Relaxed structures from a DFT study of CCH2OH adsorbed on Ir(111)

They can include metastable forms and reference structures, such as a clean host or a free molecule. Learned potentials proposed many of the starting structures, and made any amorphous part.

A slab (C2H3Ir96O), relaxed in rev-vdW-DF2 with the first 64 atoms held:
102
Lattice="10.9144 0 0 -5.4572 9.4522 0 0 0 27.5" pbc="T T F"
Ir 1.364 0.788 6
Ir 4.093 0.788 6
Ir 6.822 0.788 6
Ir 9.55 0.788 6
Ir 0 3.151 6
Ir 2.729 3.151 6
Ir 5.457 3.151 6
Ir 8.186 3.151 6
Ir -1.364 5.514 6
Ir 1.364 5.514 6
Ir 4.093 5.514 6
Ir 6.822 5.514 6
Ir -2.729 7.877 6
Ir 0 7.877 6
Ir 2.729 7.877 6
Ir 5.457 7.877 6
Ir 0 0 8.228
Ir 2.729 0 8.228
Ir 5.457 0 8.228
Ir 8.186 0 8.228
Ir -1.364 2.363 8.228
Ir 1.364 2.363 8.228
Ir 4.093 2.363 8.228
Ir 6.822 2.363 8.228
Ir -2.729 4.726 8.228
Ir 0 4.726 8.228
Ir 2.729 4.726 8.228
Ir 5.457 4.726 8.228
Ir -4.093 7.089 8.228
Ir -1.364 7.089 8.228
Ir 1.364 7.089 8.228
Ir 4.093 7.089 8.228
Ir 0 1.575 10.456
Ir 2.729 1.575 10.456
Ir 5.457 1.575 10.456
Ir 8.186 1.575 10.456
Ir -1.364 3.938 10.456
Ir 1.364 3.938 10.456
Ir 4.093 3.938 10.456
Ir 6.822 3.938 10.456
Ir -2.729 6.301 10.456
Ir 0 6.301 10.456
Ir 2.729 6.301 10.456
Ir 5.457 6.301 10.456
Ir -4.093 8.665 10.456
Ir -1.364 8.665 10.456
Ir 1.364 8.665 10.456
Ir 4.093 8.665 10.456
Ir 1.364 0.788 12.684
Ir 4.093 0.788 12.684
Ir 6.822 0.788 12.684
Ir 9.55 0.788 12.684
Ir 0 3.151 12.684
Ir 2.729 3.151 12.684
Ir 5.457 3.151 12.684
Ir 8.186 3.151 12.684
Ir -1.364 5.514 12.684
Ir 1.364 5.514 12.684
Ir 4.093 5.514 12.684
Ir 6.822 5.514 12.684
Ir -2.729 7.877 12.684
Ir 0 7.877 12.684
Ir 2.729 7.877 12.684
Ir 5.457 7.877 12.684
Ir -1.364 2.363 14.903
Ir 1.367 2.364 14.898
Ir 4.099 2.362 14.908
Ir 6.827 2.356 14.898
Ir -2.72 4.725 14.897
Ir 0.018 4.73 14.909
Ir 2.727 4.731 14.9
Ir 5.462 4.723 14.896
Ir -4.089 7.084 14.908
Ir -1.353 7.093 14.899
Ir 1.367 7.089 14.883
Ir 4.088 7.089 14.899
Ir -5.456 9.449 14.897
Ir -2.725 9.45 14.898
Ir 0.004 9.44 14.902
Ir 2.733 9.434 14.91
Ir 0.01 1.569 17.083
Ir 2.74 1.568 17.084
Ir 5.479 1.566 17.084
Ir 8.194 1.566 17.086
Ir -1.353 3.934 17.087
Ir 1.382 3.89 17.083
Ir 4.108 3.933 17.087
Ir 6.837 3.929 17.08
Ir -2.713 6.288 17.083
Ir 5.468 6.291 17.087
Ir -4.082 8.658 17.083
Ir -1.391 8.68 17.08
Ir 4.142 8.674 17.081
Ir -0.032 6.275 17.153
Ir 2.793 6.264 17.159
Ir 1.373 8.699 17.17
C 1.384 7.071 18.373
H 0.395 5.298 19.944
C 1.346 7.003 19.88
H 0.532 7.666 20.233
H 2.297 7.379 20.29
O 1.194 5.676 20.361

A slab (C2H3Ir96O), relaxed in rev-vdW-DF2 with the first 64 atoms held:
102
Lattice="10.9144 0 0 -5.4572 9.4522 0 0 0 27.5" pbc="T T F"
Ir 1.364 0.788 6
Ir 4.093 0.788 6
Ir 6.822 0.788 6
Ir 9.55 0.788 6
Ir 0 3.151 6
Ir 2.729 3.151 6
Ir 5.457 3.151 6
Ir 8.186 3.151 6
Ir -1.364 5.514 6
Ir 1.364 5.514 6
Ir 4.093 5.514 6
Ir 6.822 5.514 6
Ir -2.729 7.877 6
Ir 0 7.877 6
Ir 2.729 7.877 6
Ir 5.457 7.877 6
Ir 0 0 8.228
Ir 2.729 0 8.228
Ir 5.457 0 8.228
Ir 8.186 0 8.228
Ir -1.364 2.363 8.228
Ir 1.364 2.363 8.228
Ir 4.093 2.363 8.228
Ir 6.822 2.363 8.228
Ir -2.729 4.726 8.228
Ir 0 4.726 8.228
Ir 2.729 4.726 8.228
Ir 5.457 4.726 8.228
Ir -4.093 7.089 8.228
Ir -1.364 7.089 8.228
Ir 1.364 7.089 8.228
Ir 4.093 7.089 8.228
Ir 0 1.575 10.456
Ir 2.729 1.575 10.456
Ir 5.457 1.575 10.456
Ir 8.186 1.575 10.456
Ir -1.364 3.938 10.456
Ir 1.364 3.938 10.456
Ir 4.093 3.938 10.456
Ir 6.822 3.938 10.456
Ir -2.729 6.301 10.456
Ir 0 6.301 10.456
Ir 2.729 6.301 10.456
Ir 5.457 6.301 10.456
Ir -4.093 8.665 10.456
Ir -1.364 8.665 10.456
Ir 1.364 8.665 10.456
Ir 4.093 8.665 10.456
Ir 1.364 0.788 12.684
Ir 4.093 0.788 12.684
Ir 6.822 0.788 12.684
Ir 9.55 0.788 12.684
Ir 0 3.151 12.684
Ir 2.729 3.151 12.684
Ir 5.457 3.151 12.684
Ir 8.186 3.151 12.684
Ir -1.364 5.514 12.684
Ir 1.364 5.514 12.684
Ir 4.093 5.514 12.684
Ir 6.822 5.514 12.684
Ir -2.729 7.877 12.684
Ir 0 7.877 12.684
Ir 2.729 7.877 12.684
Ir 5.457 7.877 12.684
Ir -1.359 2.357 14.897
Ir 1.365 2.363 14.903
Ir 4.096 2.363 14.897
Ir 6.827 2.362 14.908
Ir -2.724 4.723 14.896
Ir 0.009 4.725 14.898
Ir 2.746 4.731 14.91
Ir 5.455 4.73 14.899
Ir -1.361 7.085 14.908
Ir 1.377 7.092 14.902
Ir 4.094 7.087 14.883
Ir 6.817 7.088 14.9
Ir -2.728 9.449 14.898
Ir 0.004 9.45 14.898
Ir 2.73 9.44 14.899
Ir 5.463 9.435 14.909
Ir 0.01 1.568 17.087
Ir 2.739 1.57 17.083
Ir 5.468 1.569 17.084
Ir 8.206 1.568 17.083
Ir -1.349 3.93 17.08
Ir 1.376 3.935 17.086
Ir 4.109 3.891 17.081
Ir 6.836 3.934 17.087
Ir -2.716 6.291 17.086
Ir 0.019 6.288 17.084
Ir -4.043 8.673 17.083
Ir -1.353 8.658 17.084
Ir 1.337 8.68 17.08
Ir 2.703 6.276 17.17
Ir 5.522 6.264 17.159
Ir 4.1 8.706 17.153
C 4.119 7.081 18.373
C 4.163 7.148 19.88
H 5.162 8.825 19.957
H 3.184 7.529 20.233
H 4.306 6.135 20.289
O 5.241 7.937 20.359

A slab (C2H3Ir96O), relaxed in rev-vdW-DF2 with the first 64 atoms held:
102
Lattice="10.9144 0 0 -5.4572 9.4522 0 0 0 27.5" pbc="T T F"
Ir 1.364 0.788 6
Ir 4.093 0.788 6
Ir 6.822 0.788 6
Ir 9.55 0.788 6
Ir 0 3.151 6
Ir 2.729 3.151 6
Ir 5.457 3.151 6
Ir 8.186 3.151 6
Ir -1.364 5.514 6
Ir 1.364 5.514 6
Ir 4.093 5.514 6
Ir 6.822 5.514 6
Ir -2.729 7.877 6
Ir 0 7.877 6
Ir 2.729 7.877 6
Ir 5.457 7.877 6
Ir 0 0 8.228
Ir 2.729 0 8.228
Ir 5.457 0 8.228
Ir 8.186 0 8.228
Ir -1.364 2.363 8.228
Ir 1.364 2.363 8.228
Ir 4.093 2.363 8.228
Ir 6.822 2.363 8.228
Ir -2.729 4.726 8.228
Ir 0 4.726 8.228
Ir 2.729 4.726 8.228
Ir 5.457 4.726 8.228
Ir -4.093 7.089 8.228
Ir -1.364 7.089 8.228
Ir 1.364 7.089 8.228
Ir 4.093 7.089 8.228
Ir 0 1.575 10.456
Ir 2.729 1.575 10.456
Ir 5.457 1.575 10.456
Ir 8.186 1.575 10.456
Ir -1.364 3.938 10.456
Ir 1.364 3.938 10.456
Ir 4.093 3.938 10.456
Ir 6.822 3.938 10.456
Ir -2.729 6.301 10.456
Ir 0 6.301 10.456
Ir 2.729 6.301 10.456
Ir 5.457 6.301 10.456
Ir -4.093 8.665 10.456
Ir -1.364 8.665 10.456
Ir 1.364 8.665 10.456
Ir 4.093 8.665 10.456
Ir 1.364 0.788 12.684
Ir 4.093 0.788 12.684
Ir 6.822 0.788 12.684
Ir 9.55 0.788 12.684
Ir 0 3.151 12.684
Ir 2.729 3.151 12.684
Ir 5.457 3.151 12.684
Ir 8.186 3.151 12.684
Ir -1.364 5.514 12.684
Ir 1.364 5.514 12.684
Ir 4.093 5.514 12.684
Ir 6.822 5.514 12.684
Ir -2.729 7.877 12.684
Ir 0 7.877 12.684
Ir 2.729 7.877 12.684
Ir 5.457 7.877 12.684
Ir 5.468 0.001 14.904
Ir 10.912 -0.001 14.903
Ir 1.364 2.365 14.903
Ir 4.102 2.365 14.903
Ir 6.834 2.366 14.911
Ir 9.548 2.363 14.909
Ir 0.008 4.725 14.881
Ir 2.731 4.726 14.906
Ir 5.451 4.73 14.879
Ir 8.189 4.714 14.908
Ir -1.36 7.08 14.905
Ir 1.368 7.087 14.906
Ir 4.094 7.088 14.906
Ir 6.825 7.08 14.904
Ir 2.733 9.448 14.884
Ir -2.725 9.45 14.893
Ir 0.053 1.545 17.092
Ir 2.742 1.57 17.08
Ir 5.429 1.551 17.087
Ir 1.363 3.935 17.078
Ir 4.119 3.934 17.078
Ir -2.723 6.336 17.089
Ir 0.007 6.28 17.081
Ir 2.738 6.296 17.085
Ir 5.474 6.282 17.078
Ir -4.082 8.656 17.08
Ir -1.345 8.653 17.083
Ir 1.386 8.67 17.08
Ir 4.095 8.669 17.079
Ir 8.202 1.556 17.195
Ir -1.337 3.935 17.178
Ir 6.819 3.942 17.188
C 8.198 3.146 18.45
C 8.24 3.218 19.952
H -1.752 4.939 20.004
H 9.065 2.569 20.306
H 7.296 2.828 20.367
O -2.542 4.549 20.428
